Relaxed point defects in Mg2SiO4 (Pnma)

Each is one defect in a periodic cell, named by the atoms that it adds and removes. Nearby atoms may have rearranged, and its site needn't be the most stable one. Unless it was free, the lattice is the bulk crystal's, which may come from another functional.

Zn in place of one Si atom (Mg32O64Si15Zn, charge -2), loosely relaxed in r2SCAN:
112
Lattice="0 -5.9744 -9.5041 0 5.9744 -9.5041 10.1835 -5.9744 0" pbc="T T T"
O 1.612 -0.181 -17.743
Si 0.94 -1.469 -16.986
Mg 5.075 -2.963 -16.616
Si 9.228 -4.482 -16.281
O 8.518 -5.779 -15.568
O 8.519 -3.184 -15.568
O 3.352 0.007 -15.557
O 0.539 1.493 -15.58
O 6.05 -1.519 -15.517
O 0.875 -1.493 -15.372
O 5.635 -4.482 -15.302
O 3.421 -3.188 -15.307
Si 4.133 -4.482 -14.603
Mg 2.841 -1.435 -14.366
Mg 0.012 0.002 -14.263
Mg 7.36 -4.482 -14.216
Si 6.044 -1.481 -13.904
O 6.752 -6.171 -13.188
O 6.752 -2.792 -13.188
O 4.547 -1.496 -13.197
O 9.256 -4.482 -13.146
O 4.161 -4.482 -12.987
O 9.63 -7.468 -12.936
O 1.647 -2.801 -12.949
O 1.651 -0.195 -12.944
O 4.151 1.492 -12.682
Si 0.955 -1.496 -12.24
Mg 5.093 -5.986 -11.892
Mg 2.271 -4.482 -11.936
Mg 5.093 -2.978 -11.891
Mg 2.323 1.491 -11.919
Mg 7.901 -7.471 -11.845
Mg 7.902 -1.492 -11.845
Mg 5.08 0.019 -11.849
Si 9.241 -4.482 -11.527
O 8.519 -9.158 -10.818
O 6.031 -7.475 -10.771
O 8.533 -5.782 -10.823
O 0.538 -4.482 -10.834
O 8.534 -3.181 -10.823
O 6.031 -1.487 -10.772
O 0.558 1.492 -10.822
O 3.432 -5.784 -10.602
O 5.647 -4.482 -10.593
O 3.432 -3.181 -10.601
O 0.925 -1.497 -10.622
O 0.925 4.482 -10.622
O 3.412 0.176 -10.461
O 5.643 1.492 -10.457
O 3.412 2.809 -10.46
Si 4.141 -4.482 -9.887
Si 4.125 1.492 -9.8
Mg 10.177 -8.965 -9.509
Mg 2.823 -7.442 -9.512
Mg 2.823 -1.523 -9.513
Mg 0.01 -0.006 -9.501
Mg 0.01 2.991 -9.501
Mg 7.355 -4.482 -9.44
Mg 7.361 1.494 -9.429
Si 6.057 -7.471 -9.149
Si 6.057 -1.491 -9.15
O 4.562 -7.464 -8.457
O 6.793 -6.185 -8.469
O 6.794 -2.777 -8.47
O 4.563 -1.498 -8.458
O 9.233 -10.456 -8.396
O 6.759 -8.769 -8.426
O 9.271 -4.483 -8.395
O 6.76 -0.193 -8.427
O 4.167 -4.482 -8.297
O 9.619 -7.471 -8.198
O 1.611 -2.809 -8.238
O 9.619 -1.493 -8.198
O 1.65 -0.208 -8.171
O 4.15 1.492 -8.177
O 1.649 3.192 -8.17
Si 0.94 -1.52 -7.481
Mg 2.277 1.492 -7.155
Mg 7.899 -7.452 -7.084
Mg 5.058 -5.932 -7.081
Mg 2.367 -4.482 -7.103
Mg 5.06 -3.03 -7.084
Mg 7.9 -1.511 -7.083
Mg 5.076 -0.026 -7.112
Si 9.247 -4.482 -6.774
O 8.567 -5.794 -6.071
O 8.568 -3.17 -6.071
O 3.353 -2.995 -6.054
O 0.565 1.492 -6.063
O 5.847 -4.48 -6.026
O 6.051 -1.469 -6.013
O 0.876 -1.496 -5.867
O 3.422 0.199 -5.803
Zn 4.115 -4.48 -5.02
Mg 2.841 -1.553 -4.862
Mg 10.18 -5.979 -4.757
Mg 7.308 -4.482 -4.771
Mg 0.013 -2.991 -4.758
Mg 10.18 -2.985 -4.757
Si 6.044 -1.508 -4.4
O 6.772 -6.176 -3.681
O 6.771 -2.788 -3.681
O 4.547 -1.493 -3.693
O 9.248 -4.482 -3.648
O 9.631 -7.47 -3.431
O 1.651 -2.796 -3.44
O 1.649 -0.189 -3.445
Si 0.956 -1.494 -2.736
Mg 5.08 -3.007 -2.345
Si 9.219 -4.482 -2.034
O 8.519 -5.78 -1.314
Mg 10.176 -5.973 -0.004

Zn in place of one Si atom (Mg32O64Si15Zn, atomic moments summing to 1.8 μB), loosely relaxed in r2SCAN:
112
Lattice="0 -5.9744 -9.5041 0 5.9744 -9.5041 10.1835 -5.9744 0" pbc="T T T"
O 1.661 -0.207 -17.703
Si 0.948 -1.501 -16.983
Mg 5.095 -2.98 -16.626
Si 9.242 -4.482 -16.281
O 8.533 -5.78 -15.569
O 8.534 -3.183 -15.569
O 0.563 1.492 -15.58
O 6.022 -1.483 -15.526
O 3.377 0.077 -15.532
O 0.931 -1.491 -15.364
O 5.645 -4.482 -15.307
O 3.434 -3.183 -15.312
Si 4.144 -4.482 -14.606
Mg 2.818 -1.52 -14.289
Mg 0.005 0.002 -14.255
Mg 0.006 2.983 -14.255
Mg 7.368 -4.481 -14.216
Si 6.04 -1.473 -13.91
O 6.749 -6.187 -13.2
O 6.75 -2.776 -13.201
O 4.539 -1.471 -13.203
O 9.254 -4.482 -13.147
O 4.166 -4.482 -12.99
O 9.636 -7.468 -12.937
O 1.654 -2.797 -12.944
O 1.666 -0.195 -12.945
O 4.116 1.488 -12.7
Si 0.955 -1.493 -12.232
Mg 5.095 -5.984 -11.895
Mg 2.271 -4.482 -11.931
Mg 5.096 -2.981 -11.895
Mg 2.27 1.49 -11.864
Mg 7.91 -7.468 -11.843
Mg 7.911 -1.496 -11.844
Mg 5.102 -0.004 -11.819
Si 9.227 -4.482 -11.529
O 8.521 -9.156 -10.818
O 6.037 -7.47 -10.775
O 8.522 -5.783 -10.822
O 0.544 -4.482 -10.826
O 8.523 -3.181 -10.822
O 6.039 -1.494 -10.776
O 0.541 1.492 -10.816
O 3.431 -5.786 -10.594
O 5.644 -4.483 -10.587
O 3.432 -3.179 -10.593
O 0.928 -1.494 -10.615
O 0.929 4.479 -10.615
O 3.424 0.183 -10.49
O 5.646 1.491 -10.484
O 3.425 2.8 -10.492
Si 4.139 -4.483 -9.891
Si 4.134 1.491 -9.806
Mg 10.175 -8.958 -9.509
Mg 2.82 -7.46 -9.54
Mg 10.181 -5.976 -9.501
Mg 7.363 -4.482 -9.47
Mg 10.182 -2.988 -9.501
Mg 2.82 -1.504 -9.54
Mg 10.176 -0.005 -9.509
Mg 7.375 1.493 -9.439
Si 6.061 -7.474 -9.157
Si 6.063 -1.488 -9.158
O 4.556 -7.477 -8.467
O 6.766 -6.17 -8.46
O 6.768 -2.792 -8.46
O 4.558 -1.485 -8.468
O 9.262 -10.457 -8.395
O 6.769 -8.765 -8.432
O 9.251 -4.482 -8.394
O 6.77 -0.198 -8.432
O 4.154 -4.483 -8.284
O 9.63 -7.471 -8.184
O 1.658 -2.783 -8.202
O 9.631 -1.492 -8.184
O 1.653 -0.19 -8.18
O 4.16 1.492 -8.189
O 1.653 3.173 -8.18
Si 0.946 -1.489 -7.479
Mg 5.083 -5.969 -7.182
Mg 2.291 -4.479 -7.215
Mg 5.084 -2.992 -7.186
Mg 2.275 1.492 -7.161
Mg 7.904 -7.47 -7.083
Mg 7.904 -1.493 -7.083
Mg 5.095 -0.009 -7.122
Si 9.226 -4.482 -6.778
O 8.52 -5.782 -6.064
O 8.521 -3.181 -6.064
O 0.543 1.492 -6.068
O 5.71 -4.479 -5.978
O 3.38 -3.06 -6.035
O 6.023 -1.505 -6.023
O 0.93 -1.497 -5.86
O 3.434 0.196 -5.809
Zn 4.085 -4.471 -4.962
Mg 2.818 -1.468 -4.788
Mg 10.179 -5.976 -4.749
Mg 7.361 -4.481 -4.708
Mg 10.18 -2.988 -4.75
Si 6.04 -1.515 -4.406
O 6.738 -6.146 -3.692
O 6.739 -2.817 -3.692
O 4.539 -1.52 -3.7
O 9.25 -4.482 -3.644
O 9.637 -7.471 -3.432
O 1.668 -2.797 -3.441
O 1.656 -0.194 -3.441
Si 0.957 -1.498 -2.728
Mg 5.103 -2.989 -2.317
Si 9.225 -4.482 -2.026
O 8.522 -5.783 -1.314

Zn in place of one Si atom (Mg32O64Si15Zn, charge +2, atomic moments summing to 1.8 μB), loosely relaxed in r2SCAN:
112
Lattice="0 -5.9744 -9.5041 0 5.9744 -9.5041 10.1835 -5.9744 0" pbc="T T T"
O 1.588 -0.254 -17.782
Si 0.892 -1.535 -17.019
Mg 5.124 -2.994 -16.655
Si 9.235 -4.455 -16.288
O 3.214 -0.064 -15.654
O 8.526 -5.758 -15.583
O 8.537 -3.158 -15.565
O 5.984 -1.44 -15.554
O 0.571 1.504 -15.587
O 3.447 -3.276 -15.395
O 0.859 -1.525 -15.395
O 5.675 -4.495 -15.331
Si 4.183 -4.522 -14.631
Mg 2.697 -1.799 -14.472
Mg 10.144 -5.962 -14.287
Mg 7.365 -4.454 -14.221
Zn 3.433 0.554 -13.968
Si 6.002 -1.422 -13.944
O 4.453 -1.335 -13.295
O 6.736 -6.169 -13.228
O 9.244 -4.466 -13.158
O 6.659 -2.734 -13.22
O 4.156 -4.46 -13.013
O 1.673 -2.752 -12.974
O 1.708 -0.11 -12.98
O 9.673 -7.408 -12.934
O 4.131 1.547 -12.625
Si 0.993 -1.442 -12.247
Mg 5.114 -5.937 -11.882
Mg 2.257 -4.444 -11.903
Mg 5.061 -2.949 -11.898
Mg 7.905 -1.494 -11.859
Mg 7.918 -7.445 -11.844
Mg 5.238 0.061 -11.775
Mg 2.213 1.67 -11.733
Si 9.2 -4.48 -11.541
O 8.535 -9.119 -10.816
O 6.045 -7.414 -10.775
O 8.507 -5.778 -10.822
O 0.544 -4.463 -10.813
O 8.491 -3.177 -10.846
O 6.044 -1.473 -10.802
O 0.506 1.502 -10.809
O 3.421 -5.751 -10.568
O 5.626 -4.437 -10.565
O 3.419 -3.147 -10.592
O 0.978 -1.454 -10.632
O 0.883 4.466 -10.617
O 3.465 0.244 -10.548
O 5.674 1.564 -10.486
O 3.422 2.835 -10.495
Si 4.125 -4.445 -9.873
Si 4.167 1.543 -9.809
Mg 2.789 -7.443 -9.547
Mg 10.178 -5.972 -9.49
Mg 7.363 -4.485 -9.486
Mg 0.02 -2.966 -9.507
Mg 10.121 -2.992 -9.507
Mg 2.836 -1.469 -9.548
Mg 10.122 -0.013 -9.524
Mg 7.396 1.549 -9.428
Si 6.052 -7.434 -9.157
Si 6.09 -1.462 -9.186
O 4.536 -7.489 -8.488
O 6.802 -2.769 -8.493
O 4.58 -1.495 -8.485
O 6.773 -0.172 -8.451
O 9.269 -10.433 -8.4
O 6.783 -8.715 -8.432
O 6.71 -6.117 -8.436
O 9.231 -4.493 -8.395
O 9.679 -7.474 -8.158
O 4.123 -4.432 -8.238
O 9.579 -1.512 -8.208
O 1.691 -0.199 -8.196
O 4.174 1.483 -8.204
O 1.617 3.148 -8.199
O 1.731 -2.8 -8.136
Si 0.999 -1.491 -7.459
Mg 2.189 -4.638 -7.327
Mg 5.217 -2.999 -7.292
Mg 4.963 -6.015 -7.189
Mg 2.269 1.481 -7.195
Mg 7.91 -7.445 -7.095
Mg 7.911 -1.473 -7.086
Mg 5.116 -0.01 -7.15
Si 9.216 -4.479 -6.781
O 8.509 -5.773 -6.051
O 8.494 -3.183 -6.062
O 0.535 1.498 -6.072
O 5.749 -4.478 -5.957
O 5.99 -1.546 -6.042
O 1.015 -1.488 -5.834
O 3.477 0.145 -5.813
O 4.586 -3.93 -5.409
Mg 10.157 -5.956 -4.76
Mg 0 -2.973 -4.76
Mg 10.128 -2.972 -4.746
Mg 7.443 -4.453 -4.644
Mg 2.758 -1.248 -4.617
Si 6.027 -1.503 -4.418
O 6.712 -6.107 -3.712
O 6.735 -2.795 -3.693
O 4.522 -1.496 -3.707
O 9.255 -4.45 -3.635
O 9.612 -7.459 -3.458
O 1.682 -2.732 -3.445
O 1.602 -0.137 -3.399
Si 0.904 -1.465 -2.717
Mg 5.129 -2.909 -2.31
Si 9.23 -4.45 -2.016
O 8.504 -5.755 -1.334

Zn in place of one Si atom (Mg32O64Si15Zn, charge -1, atomic moments summing to 0.9 μB), loosely relaxed in r2SCAN:
112
Lattice="0 -5.9744 -9.5041 0 5.9744 -9.5041 10.1835 -5.9744 0" pbc="T T T"
O 1.64 -0.191 -17.709
Si 0.945 -1.486 -16.978
Mg 5.084 -2.976 -16.619
Si 9.243 -4.483 -16.277
O 8.532 -5.78 -15.564
O 8.533 -3.186 -15.564
O 0.559 1.491 -15.572
O 6.041 -1.506 -15.521
O 3.403 0.007 -15.517
O 0.901 -1.496 -15.362
O 5.641 -4.483 -15.3
O 3.428 -3.19 -15.306
Si 4.139 -4.484 -14.6
Mg 2.831 -1.484 -14.325
Mg 0.01 0 -14.252
Mg 7.367 -4.483 -14.212
Si 6.041 -1.485 -13.906
O 6.754 -6.178 -13.19
O 6.753 -2.788 -13.191
O 4.545 -1.496 -13.195
O 9.256 -4.483 -13.143
O 4.164 -4.484 -12.984
O 9.632 -7.471 -12.931
O 1.652 -2.8 -12.945
O 1.657 -0.198 -12.94
O 4.13 1.492 -12.705
Si 0.955 -1.498 -12.232
Mg 5.096 -5.984 -11.887
Mg 2.271 -4.483 -11.932
Mg 5.096 -2.983 -11.887
Mg 2.302 1.491 -11.895
Mg 7.903 -7.473 -11.842
Mg 7.903 -1.491 -11.842
Mg 5.069 0.009 -11.842
Si 9.235 -4.483 -11.525
O 8.521 -9.157 -10.814
O 6.033 -7.477 -10.774
O 8.527 -5.783 -10.818
O 0.543 -4.483 -10.827
O 8.527 -3.182 -10.819
O 6.033 -1.488 -10.774
O 0.55 1.492 -10.816
O 3.43 -5.786 -10.591
O 5.643 -4.483 -10.581
O 3.43 -3.181 -10.59
O 0.927 -1.498 -10.614
O 0.927 4.483 -10.613
O 3.411 0.179 -10.472
O 5.64 1.491 -10.474
O 3.412 2.803 -10.472
Si 4.137 -4.484 -9.883
Si 4.126 1.491 -9.803
Mg 10.181 -8.964 -9.503
Mg 2.82 -7.455 -9.522
Mg 7.36 -4.483 -9.455
Mg 2.82 -1.511 -9.522
Mg 0.005 -0.005 -9.499
Mg 10.181 -0.001 -9.503
Mg 0.005 2.988 -9.498
Mg 7.367 1.492 -9.436
Si 6.059 -7.478 -9.155
Si 6.059 -1.487 -9.155
O 4.56 -7.478 -8.464
O 6.773 -6.18 -8.46
O 6.773 -2.785 -8.46
O 4.56 -1.487 -8.464
O 9.253 -10.457 -8.391
O 6.766 -8.769 -8.428
O 9.258 -4.483 -8.392
O 6.766 -0.195 -8.428
O 4.156 -4.483 -8.283
O 9.627 -7.472 -8.187
O 1.638 -2.8 -8.206
O 9.627 -1.493 -8.187
O 1.651 -0.2 -8.171
O 4.155 1.491 -8.182
O 1.651 3.182 -8.17
Si 0.945 -1.506 -7.474
Mg 2.276 1.491 -7.153
Mg 7.903 -7.468 -7.081
Mg 5.065 -5.971 -7.143
Mg 2.342 -4.482 -7.142
Mg 5.066 -2.995 -7.143
Mg 7.903 -1.498 -7.081
Mg 5.085 -0.016 -7.115
Si 9.234 -4.483 -6.774
O 8.533 -5.785 -6.066
O 8.533 -3.18 -6.066
O 0.549 1.492 -6.062
O 5.779 -4.484 -6.022
O 3.405 -3.001 -6.011
O 6.041 -1.485 -6.017
O 0.9 -1.495 -5.858
O 3.428 0.198 -5.803
Zn 4.123 -4.485 -5.016
Mg 2.831 -1.509 -4.822
Mg 10.176 -5.978 -4.749
Mg 7.335 -4.482 -4.729
Mg 0.011 -2.991 -4.748
Mg 10.177 -2.987 -4.749
Si 6.041 -1.506 -4.401
O 6.749 -6.162 -3.691
O 6.747 -2.804 -3.691
O 4.544 -1.496 -3.691
O 9.247 -4.483 -3.642
O 9.632 -7.469 -3.427
O 1.657 -2.794 -3.434
O 1.653 -0.191 -3.441
Si 0.955 -1.494 -2.727
Mg 5.07 -3.001 -2.337
Si 9.222 -4.482 -2.025
O 8.52 -5.782 -1.31

Zn in place of one Si atom (Mg32O64Si15Zn, charge +1, atomic moments summing to 0.9 μB), loosely relaxed in r2SCAN:
112
Lattice="0 -5.9744 -9.5041 0 5.9744 -9.5041 10.1835 -5.9744 0" pbc="T T T"
O 1.574 -0.256 -17.796
Si 0.892 -1.532 -17.012
Mg 5.1 -2.974 -16.642
Si 9.24 -4.46 -16.287
O 8.531 -5.758 -15.578
O 8.543 -3.16 -15.566
O 3.238 -0.051 -15.645
O 0.575 1.502 -15.591
O 5.995 -1.449 -15.543
O 3.425 -3.235 -15.356
O 0.854 -1.518 -15.393
O 5.659 -4.471 -15.318
Si 4.165 -4.492 -14.62
Mg 2.737 -1.665 -14.422
Mg 10.164 -5.97 -14.276
Mg 7.363 -4.463 -14.217
Zn 3.574 0.863 -14.148
Si 6.007 -1.438 -13.929
O 4.481 -1.396 -13.258
O 6.731 -6.171 -13.222
O 9.248 -4.475 -13.157
O 6.695 -2.747 -13.214
O 4.151 -4.468 -13.002
O 1.665 -2.762 -12.968
O 1.688 -0.139 -12.975
O 9.655 -7.432 -12.932
O 4.085 1.534 -12.606
Si 0.979 -1.453 -12.244
Mg 7.904 -7.458 -11.853
Mg 5.11 -5.953 -11.89
Mg 2.253 -4.442 -11.911
Mg 5.063 -2.95 -11.905
Mg 7.891 -1.49 -11.861
Mg 5.129 0.04 -11.798
Mg 2.244 1.581 -11.76
Si 9.208 -4.487 -11.539
O 8.525 -9.131 -10.813
O 6.026 -7.438 -10.78
O 8.507 -5.784 -10.824
O 0.537 -4.468 -10.816
O 8.498 -3.183 -10.846
O 6.03 -1.467 -10.803
O 0.515 1.492 -10.811
O 3.418 -5.761 -10.576
O 5.626 -4.448 -10.575
O 3.416 -3.157 -10.591
O 0.958 -1.474 -10.623
O 0.88 4.46 -10.618
O 3.436 0.203 -10.474
O 5.649 1.538 -10.479
O 3.401 2.818 -10.467
Si 4.125 -4.457 -9.883
Si 4.142 1.519 -9.796
Mg 2.788 -7.456 -9.542
Mg 10.182 -5.981 -9.49
Mg 7.363 -4.487 -9.489
Mg 0.013 -2.976 -9.506
Mg 10.132 -3 -9.508
Mg 2.833 -1.48 -9.532
Mg 10.119 -0.02 -9.526
Mg 7.376 1.544 -9.439
Si 6.043 -7.442 -9.16
Si 6.086 -1.45 -9.19
O 4.534 -7.475 -8.481
O 6.809 -2.76 -8.51
O 4.585 -1.493 -8.471
O 6.774 -0.165 -8.451
O 9.263 -10.439 -8.399
O 6.77 -8.723 -8.43
O 6.721 -6.13 -8.448
O 9.236 -4.499 -8.395
O 4.122 -4.439 -8.256
O 9.674 -7.485 -8.155
O 9.577 -1.519 -8.208
O 1.678 -0.204 -8.178
O 4.171 1.495 -8.183
O 1.612 3.146 -8.191
O 1.726 -2.809 -8.132
Si 0.993 -1.501 -7.453
Mg 2.208 -4.665 -7.327
Mg 5.226 -3.004 -7.315
Mg 4.975 -5.997 -7.17
Mg 2.269 1.489 -7.178
Mg 7.9 -7.451 -7.093
Mg 7.915 -1.474 -7.081
Mg 5.117 0.005 -7.139
Si 9.22 -4.483 -6.779
O 8.514 -5.781 -6.055
O 8.512 -3.182 -6.066
O 6.03 -1.499 -6.05
O 0.537 1.485 -6.066
O 5.815 -4.474 -6.016
O 1.01 -1.497 -5.828
O 3.463 0.17 -5.806
O 4.722 -3.694 -5.481
Mg 10.147 -5.964 -4.753
Mg 0.003 -2.984 -4.755
Mg 7.411 -4.454 -4.66
Mg 10.149 -2.978 -4.748
Mg 2.76 -1.249 -4.62
Si 6.026 -1.509 -4.425
O 6.711 -6.116 -3.704
O 6.746 -2.788 -3.691
O 4.52 -1.49 -3.716
O 9.247 -4.46 -3.637
O 9.609 -7.469 -3.455
O 1.678 -2.746 -3.446
O 1.599 -0.148 -3.397
Si 0.905 -1.482 -2.717
Mg 5.096 -2.952 -2.332
Si 9.222 -4.459 -2.019
O 8.505 -5.765 -1.332

B in place of one Si atom (BMg32O64Si15, atomic moments summing to 0.9 μB), loosely relaxed in r2SCAN:
112
Lattice="0 -5.9744 -9.5041 0 5.9744 -9.5041 10.1835 -5.9744 0" pbc="T T T"
Mg 0.004 0.001 -19.002
O 1.682 -0.196 -17.671
Si 0.963 -1.498 -16.978
Mg 5.086 -2.989 -16.639
Si 9.238 -4.483 -16.28
O 8.528 -5.783 -15.571
O 8.529 -3.182 -15.571
O 0.558 1.491 -15.57
O 6.014 -1.486 -15.527
O 0.947 -1.492 -15.359
O 5.634 -4.483 -15.317
O 3.429 -3.18 -15.32
O 3.512 0.305 -15.207
Si 4.133 -4.483 -14.606
Mg 10.177 -5.98 -14.25
Mg 10.177 -2.986 -14.25
Mg 2.825 -1.471 -14.271
Mg 7.365 -4.483 -14.216
Si 6.047 -1.501 -13.909
O 6.755 -6.164 -13.199
O 6.754 -2.801 -13.199
O 4.546 -1.512 -13.206
O 9.251 -4.483 -13.15
O 4.159 -4.483 -12.988
O 1.653 -0.21 -12.95
O 9.63 -7.475 -12.932
O 1.654 -2.803 -12.936
Si 0.947 -1.503 -12.227
Mg 2.306 1.492 -12.003
Mg 5.091 -5.977 -11.877
Mg 2.275 -4.483 -11.918
Mg 5.091 -2.989 -11.878
Mg 5.066 0.025 -11.944
Mg 7.902 -7.472 -11.832
Mg 7.902 -1.493 -11.832
Si 9.236 -4.483 -11.531
O 8.524 -9.157 -10.813
O 6.012 -7.469 -10.771
O 8.527 -5.782 -10.817
O 0.549 -4.483 -10.818
O 8.528 -3.183 -10.817
O 6.012 -1.496 -10.772
O 0.557 1.492 -10.838
O 3.43 -5.782 -10.56
O 5.637 -4.483 -10.555
O 3.43 -3.184 -10.56
O 0.932 -1.501 -10.609
O 3.432 0.192 -10.594
O 5.635 1.492 -10.59
O 3.433 2.791 -10.594
O 0.932 4.484 -10.608
Si 4.136 1.491 -9.878
Si 4.136 -4.483 -9.849
Mg 2.822 -7.479 -9.556
Mg 2.822 -1.487 -9.556
Mg 7.369 -4.482 -9.467
Mg 0.004 -2.992 -9.498
Mg 0.009 0 -9.508
Mg 7.353 1.492 -9.474
Mg 0.009 2.983 -9.508
Si 6.035 -7.462 -9.153
Si 6.034 -1.503 -9.154
O 9.258 -10.457 -8.393
O 6.744 -8.765 -8.444
O 4.534 -7.461 -8.44
O 6.742 -6.162 -8.437
O 9.254 -4.484 -8.396
O 6.741 -2.803 -8.437
O 4.534 -1.503 -8.44
O 6.744 -0.201 -8.445
O 4.159 1.492 -8.257
O 9.645 -7.472 -8.179
O 4.159 -4.483 -8.227
O 1.681 -2.796 -8.166
O 9.645 -1.493 -8.178
O 1.664 -0.195 -8.193
O 1.664 3.177 -8.193
Si 0.963 -1.493 -7.473
Mg 2.272 1.491 -7.171
Mg 7.905 -7.471 -7.095
Mg 5.072 -5.955 -7.109
Mg 2.306 -4.483 -7.14
Mg 5.072 -3.01 -7.109
Mg 7.905 -1.493 -7.094
Mg 5.086 -0.001 -7.135
Si 9.219 -4.483 -6.778
O 8.508 -5.781 -6.067
O 8.508 -3.184 -6.067
O 0.538 1.492 -6.073
O 6.014 -1.504 -6.023
O 0.948 -1.499 -5.855
O 3.428 0.188 -5.816
O 5.526 -4.483 -5.694
O 3.511 -3.297 -5.703
B 4.152 -4.479 -5.04
Mg 2.826 -1.522 -4.767
Mg 10.182 -5.974 -4.749
Mg 7.346 -4.483 -4.683
Mg 10.182 -2.992 -4.749
Si 6.047 -1.489 -4.404
O 6.758 -6.18 -3.694
O 6.758 -2.785 -3.694
O 4.546 -1.478 -3.702
O 4.162 -4.481 -3.599
O 9.25 -4.483 -3.638
O 9.63 -7.464 -3.428
O 1.653 -2.782 -3.446
O 1.655 -0.189 -3.432
Si 0.947 -1.488 -2.722
Mg 5.066 -3.015 -2.44
Si 9.23 -4.483 -2.02
O 8.523 -5.782 -1.308
